Relaxed structures: P41212 SiO2(100) on R3m BaTiO3(11-20)

2 cells of SiO2(100) on 3 of BaTiO3(11-20), with [001] along [2-201]; the film is strained by +1.0% and −0.9% in the plane and −0.1% along its normal. The learned potential PET-MAD placed the film on the substrate, for up to three pairs of terminations. DFT then relaxed up to 6 Å on each side of the interface, with the rest of the substrate held and the rest of the film rigid, and the same atoms of each slab alone.

The strained slab of P41212 SiO2(100) alone (64 O and 32 Si atoms), relaxed in r2SCAN+rVV10:
96
Lattice="-3.9862 5.6645 0 -8.0184 -5.6645 0 0 0 32" pbc="T T F"
O -6.064 -3.038 6.811
O -2.18 -0.249 6.795
O -8.162 0.622 7.314
O -4.165 3.494 7.285
O -10.603 -0.031 7.371
O -6.584 2.767 7.379
Si -10.783 -1.555 7.566
Si -6.76 1.243 7.57
Si -9.681 1.362 7.571
Si -5.704 4.185 7.559
O -9.608 -2.485 8.039
O -5.58 0.321 8.041
O -9.633 1.515 9.229
O -5.622 4.356 9.214
Si -9.074 -2.84 9.553
Si -5.06 -0.016 9.562
O -7.579 -2.305 9.75
O -3.57 0.528 9.763
O -1.084 1.247 9.84
O -5.09 -1.591 9.859
Si -6.087 -2.852 10.073
Si -2.075 -0.018 10.069
O -10.109 -1.991 10.472
O -6.101 0.839 10.471
O -6.016 -3.293 11.629
O -1.995 -0.461 11.624
Si -10.552 -1.716 12.007
Si -6.543 1.116 12.007
O -8.059 0.6 12.198
O -4.049 3.433 12.198
O -10.543 -0.137 12.345
O -6.533 2.696 12.345
Si -9.548 1.119 12.54
Si -5.539 3.951 12.54
O -9.553 -2.555 12.956
O -5.544 0.278 12.956
O -9.625 1.631 14.066
O -5.616 4.463 14.066
Si -9.098 -2.806 14.481
Si -5.088 0.027 14.481
O -7.582 -2.292 14.673
O -3.573 0.54 14.673
O -5.098 -1.553 14.818
O -1.089 1.28 14.818
Si -6.091 -2.809 15.014
Si -2.082 0.023 15.014
O -10.096 -1.966 15.429
O -6.087 0.866 15.429
O -6.014 -3.32 16.54
O -2.005 -0.488 16.54
Si -10.552 -1.716 16.954
Si -6.543 1.116 16.954
O -8.059 0.6 17.146
O -4.049 3.433 17.146
O -10.543 -0.137 17.292
O -6.533 2.696 17.292
Si -9.548 1.119 17.488
Si -5.539 3.951 17.488
O -9.553 -2.555 17.904
O -5.544 0.278 17.904
O -9.625 1.631 19.014
O -5.616 4.463 19.014
Si -9.098 -2.806 19.429
Si -5.088 0.027 19.429
O -7.582 -2.292 19.621
O -3.573 0.54 19.621
O -5.098 -1.553 19.766
O -1.089 1.28 19.766
Si -6.091 -2.809 19.962
Si -2.082 0.023 19.962
O -10.096 -1.966 20.377
O -6.087 0.866 20.377
O -5.99 -3.316 21.5
O -1.981 -0.484 21.5
Si -10.516 -1.738 21.918
Si -6.506 1.094 21.918
O -8.03 0.579 22.121
O -4.02 3.411 22.121
O -10.534 -0.145 22.228
O -6.525 2.687 22.228
Si -9.523 1.082 22.411
Si -5.514 3.914 22.411
O -9.475 -2.574 22.812
O -5.465 0.258 22.812
O -5.662 -3.964 23.932
O -1.653 -1.131 23.932
Si -6.13 -2.53 24.381
Si -2.12 0.302 24.381
Si -9.254 -2.578 24.46
Si -5.245 0.254 24.46
O -7.624 -2.183 24.608
O -3.615 0.649 24.608
O -5.066 -1.436 24.701
O -1.057 1.397 24.701
O -10.249 -1.786 25.293
O -6.239 1.047 25.293

The interface (21 Ba, 127 O, 32 Si and 21 Ti atoms), relaxed in r2SCAN+rVV10:
201
Lattice="-3.9862 5.6645 0 -8.0184 -5.6645 0 0 0 53.76" pbc="T T F"
O -10.045 -1.433 6.818
O -6.043 -1.433 6.818
O -2.042 -1.433 6.818
Ba -8.023 -0.022 7.85
Ba -4.021 -0.022 7.85
Ba -4.006 5.642 7.85
O -8.06 -2.998 7.994
O -8.044 2.667 7.994
O -4.043 2.667 7.994
Ti -10.016 -2.634 8.073
Ti -6.014 -2.634 8.073
Ti -5.999 3.031 8.073
O -10.047 1.244 9.334
O -6.046 1.244 9.334
O -2.044 1.244 9.334
O -10.05 -1.507 9.485
O -6.048 -1.507 9.485
O -6.033 4.158 9.485
Ba -8.014 -2.841 10.848
O -8.079 -0.052 10.795
O -4.078 -0.052 10.795
O -0.076 -0.052 10.795
Ti -9.947 0.079 10.792
Ti -5.945 0.079 10.792
Ti -1.944 0.079 10.792
Ba -7.999 2.823 10.848
Ba -3.997 2.823 10.848
O -10.051 -1.495 12.248
O -6.049 -1.495 12.248
O -10.043 1.338 12.213
O -6.042 1.338 12.213
O -2.04 1.338 12.213
O -6.034 4.17 12.248
O -8.079 -2.893 13.644
Ti -9.973 -2.778 13.644
Ti -5.972 -2.778 13.644
Ba -8.006 -0.004 13.644
Ba -4.004 -0.004 13.644
O -8.064 2.771 13.644
O -4.062 2.771 13.644
Ti -5.956 2.886 13.644
Ba -3.989 5.661 13.644
O -10.051 -1.495 15.04
O -6.049 -1.495 15.04
O -6.034 4.17 15.04
O -10.043 1.338 15.075
O -6.042 1.338 15.075
O -2.04 1.338 15.075
Ba -8.013 -2.836 16.471
O -8.071 -0.061 16.471
O -4.07 -0.061 16.471
Ti -9.966 0.054 16.471
Ti -5.964 0.054 16.471
Ti -1.962 0.054 16.471
Ba -7.998 2.828 16.471
Ba -3.997 2.828 16.471
O -4.054 5.604 16.471
O -10.051 -1.495 17.902
O -6.049 -1.495 17.902
O -10.043 1.338 17.867
O -6.042 1.338 17.867
O -2.04 1.338 17.867
O -6.034 4.17 17.902
O -8.079 -2.893 19.298
Ti -9.973 -2.778 19.298
Ti -5.972 -2.778 19.298
Ba -8.006 -0.004 19.298
Ba -4.004 -0.004 19.298
O -8.064 2.771 19.298
O -4.062 2.771 19.298
Ti -5.956 2.886 19.298
Ba -3.989 5.661 19.298
O -10.064 -1.518 20.692
O -6.036 -1.472 20.669
O -10.065 1.353 20.714
O -6.04 1.392 20.711
O -6.033 4.206 20.73
O -2.031 1.337 20.773
Ba -7.949 -2.823 22.061
O -8.094 -0.045 22.11
O -4.067 -0.021 22.117
Ti -1.957 -0.03 22.09
Ti -9.95 0.098 22.134
Ba -4.025 2.794 22.063
Ba -4.025 -2.834 22.153
O -0.101 -0.065 22.164
Ti -5.916 -0.004 22.182
O -6.051 -1.409 23.455
O -10.055 1.317 23.495
O -6.071 1.4 23.532
O -10.076 -1.384 23.618
O -2.113 -1.393 23.629
O -2.057 1.297 23.613
Ti -9.909 -2.881 24.639
O -4.135 2.836 24.733
O -8.094 -2.878 24.813
O -4.075 -2.811 24.928
Ba -7.96 0 24.931
Ti -5.924 2.833 24.857
Ba -11.981 0.007 25.047
Ti -5.934 -2.724 25.098
Ba -3.966 -0.04 25.396
O -6.085 -1.394 26.149
O -6.047 1.407 26.282
O -2.281 2.548 26.421
O -6.062 -4.238 26.452
O -5.831 4.229 26.569
O -10.333 -0.731 27.734
O -8.008 0.443 27.814
Si -9.612 0.746 27.843
Si -6.527 1.119 27.789
Si -2.534 3.313 27.8
Si -5.552 3.721 28.085
O -4.058 3.081 28.259
O -5.45 0.133 28.503
O -6.594 2.554 28.548
O -9.446 -3.073 28.707
O -5.968 -4.154 29.237
O -1.681 -0.779 29.201
Si -5.087 -0.214 30.04
Si -9.039 -3.045 30.247
O -5.058 -1.827 30.262
Si -6.098 -3.059 30.439
O -7.579 -2.406 30.404
O -3.645 0.422 30.399
Si -2.12 -0.081 30.58
O -1.077 1.126 30.842
O -10.165 -2.143 30.952
O -6.204 0.507 30.951
O -5.963 -3.713 31.915
O -2.082 -0.933 31.939
Si -6.631 0.793 32.473
Si -2.622 3.625 32.473
O -8.147 0.277 32.665
O -4.138 3.109 32.665
O -10.631 -0.46 32.811
O -6.622 2.372 32.811
Si -9.637 0.795 33.006
Si -5.628 3.627 33.006
O -9.642 -2.878 33.422
O -5.632 -0.046 33.422
O -9.713 1.307 34.533
O -5.704 4.14 34.533
Si -9.186 -3.129 34.947
Si -5.177 -0.297 34.947
O -7.67 -2.615 35.14
O -3.661 0.217 35.14
O -5.187 -1.876 35.285
O -1.177 0.956 35.285
Si -6.179 -3.132 35.48
Si -2.17 -0.3 35.48
O -10.185 -2.29 35.896
O -6.176 0.543 35.896
O -6.102 -3.643 37.007
O -2.093 -0.811 37.007
Si -6.631 0.793 37.421
Si -2.622 3.625 37.421
O -8.147 0.277 37.613
O -4.138 3.109 37.613
O -10.631 -0.46 37.759
O -6.622 2.372 37.759
Si -9.637 0.795 37.954
Si -5.628 3.627 37.954
O -9.642 -2.878 38.37
O -5.632 -0.046 38.37
O -9.713 1.307 39.48
O -5.704 4.14 39.48
Si -9.186 -3.129 39.895
Si -5.177 -0.297 39.895
O -7.67 -2.615 40.088
O -3.661 0.217 40.088
O -5.187 -1.876 40.233
O -1.177 0.956 40.233
Si -6.179 -3.132 40.428
Si -2.17 -0.3 40.428
O -10.185 -2.29 40.844
O -6.176 0.543 40.844
O -6.151 -3.63 41.968
O -2.142 -0.798 41.968
Si -6.763 0.824 42.305
Si -2.754 3.656 42.305
O -8.247 0.228 42.392
O -4.237 3.06 42.392
O -10.754 -0.441 42.658
O -6.744 2.391 42.658
Si -9.692 0.77 42.882
Si -5.683 3.603 42.882
O -9.868 -2.822 43.403
O -5.859 0.011 43.403
Si -8.851 -3.459 44.406
Si -4.842 -0.627 44.406
O -9.637 1.192 44.415
O -5.627 4.025 44.415
O -7.528 -2.68 44.658
O -3.519 0.152 44.658
O -5.086 -2.021 45.019
O -1.077 0.811 45.019
Si -6.118 -3.292 45.471
Si -2.109 -0.459 45.471
O -6.298 -3.571 46.945
O -2.289 -0.739 46.945

The strained slab of P41212 SiO2(100) alone (64 O and 32 Si atoms), relaxed in r2SCAN+rVV10:
96
Lattice="-3.9862 5.6645 0 -8.0184 -5.6645 0 0 0 34.56" pbc="T T F"
O -10.07 -2.182 6.806
O -5.522 2.853 8.109
Si -10.054 -1.913 8.293
O -8.996 -0.601 8.762
O -3.407 4.301 9.086
O -7.562 1.647 9.239
Si -5.92 1.708 9.2
O -5.421 0.17 9.338
Si -4.876 3.786 9.342
O -9.491 -3.049 9.369
Si -8.838 0.766 9.431
O -1.819 -0.712 9.955
O -9.931 1.416 10.35
O -5.188 2.543 10.42
Si -9.127 -3.019 10.913
Si -5.075 -0.239 10.886
O -5.083 -1.853 11.082
O -7.64 -2.392 11.155
Si -6.181 -2.994 11.399
Si -2.13 -0.059 11.395
O -3.679 0.382 11.355
O -1.109 1.172 11.575
O -10.178 -2.13 11.755
O -6.273 0.41 11.768
O -2.009 -0.915 12.751
O -6.026 -3.611 12.873
Si -6.625 0.796 13.293
Si -2.615 3.628 13.293
O -8.14 0.28 13.485
O -4.131 3.112 13.485
O -10.624 -0.457 13.631
O -6.615 2.375 13.631
Si -9.63 0.798 13.826
Si -5.621 3.63 13.826
O -9.635 -2.875 14.243
O -5.626 -0.043 14.243
O -9.707 1.31 15.353
O -5.697 4.142 15.353
Si -9.179 -3.126 15.768
Si -5.17 -0.294 15.768
O -7.663 -2.613 15.96
O -3.654 0.219 15.96
O -5.18 -1.873 16.105
O -1.171 0.959 16.105
Si -6.172 -3.13 16.3
Si -2.163 -0.297 16.3
O -10.178 -2.287 16.716
O -6.169 0.545 16.716
O -6.096 -3.641 17.827
O -2.086 -0.808 17.827
Si -6.625 0.796 18.241
Si -2.615 3.628 18.241
O -8.14 0.28 18.433
O -4.131 3.112 18.433
O -10.624 -0.457 18.579
O -6.615 2.375 18.579
Si -9.63 0.798 18.774
Si -5.621 3.63 18.774
O -9.635 -2.875 19.191
O -5.626 -0.043 19.191
O -9.707 1.31 20.301
O -5.697 4.142 20.301
Si -9.179 -3.126 20.716
Si -5.17 -0.294 20.716
O -7.663 -2.613 20.908
O -3.654 0.219 20.908
O -5.18 -1.873 21.053
O -1.171 0.959 21.053
Si -6.172 -3.13 21.248
Si -2.163 -0.297 21.248
O -10.178 -2.287 21.664
O -6.169 0.545 21.664
O -6.144 -3.627 22.788
O -2.135 -0.795 22.788
Si -6.756 0.826 23.125
Si -2.747 3.659 23.125
O -8.24 0.23 23.212
O -4.231 3.063 23.212
O -10.747 -0.438 23.478
O -6.737 2.394 23.478
Si -9.685 0.773 23.702
Si -5.676 3.605 23.702
O -9.861 -2.819 24.224
O -5.852 0.013 24.224
Si -8.844 -3.456 25.226
Si -4.835 -0.624 25.226
O -9.63 1.195 25.236
O -5.62 4.027 25.236
O -7.521 -2.678 25.478
O -3.512 0.155 25.478
O -5.079 -2.018 25.84
O -1.07 0.814 25.84
Si -6.111 -3.289 26.291
Si -2.102 -0.457 26.291
O -6.291 -3.568 27.765
O -2.282 -0.736 27.765
